Relaxed crystal structures

CaGa2Sb2 (R-3m), relaxed in r2SCAN+rVV10:
{"group": "R-3m", "cell": {"a": 4.282, "c": 25.97}, "sites": [["Ca", "3a", 0, 0, 0], ["Ga", "6c", 0, 0, 0.4533], ["Sb", "6c", 0, 0, 0.2545]]}

Zn3As2 (P-3m1), relaxed in r2SCAN+rVV10:
{"group": "P-3m1", "cell": {"a": 3.973, "c": 6.602}, "sites": [["Zn", "1a", 0, 0, 0], ["Zn", "2d", "1/3", "2/3", 0.6184], ["As", "2d", "1/3", "2/3", 0.2271]]}

CaRh2B2 (Fddd), relaxed in r2SCAN+rVV10:
{"group": "Fddd", "origin": 1, "cell": {"a": 5.902, "b": 9.206, "c": 10.497}, "sites": [["Ca", "8a", 0, 0, 0], ["Rh", "16g", 0, 0, 0.3698], ["B", "16f", 0, 0.3235, 0]]}
